Relaxed crystal structures

PtTe (P42/m), relaxed in r2SCAN+rVV10:
{"group": "P4_2/m", "cell": {"a": 7.182, "c": 7.378}, "sites": [["Pt", "2c", 0, 0.5, 0], ["Pt", "2e", 0, 0, 0.25], ["Pt", "4j", 0.4717, 0.2598, 0], ["Te", "8k", 0.1946, 0.3068, 0.228]]}

PtSe (P42/m), relaxed in r2SCAN+rVV10:
{"group": "P4_2/m", "cell": {"a": 6.73, "c": 6.926}, "sites": [["Pt", "2c", 0, 0.5, 0], ["Pt", "2e", 0, 0, 0.25], ["Pt", "4j", 0.4713, 0.2579, 0], ["Se", "8k", 0.1945, 0.3069, 0.2277]]}

PdTe (P42/m), relaxed in r2SCAN:
{"group": "P4_2/m", "cell": {"a": 7.267, "c": 7.414}, "sites": [["Pd", "2c", 0, 0.5, 0], ["Pd", "2e", 0, 0, 0.25], ["Pd", "4j", 0.4697, 0.2619, 0], ["Te", "8k", 0.1935, 0.3074, 0.2284]]}
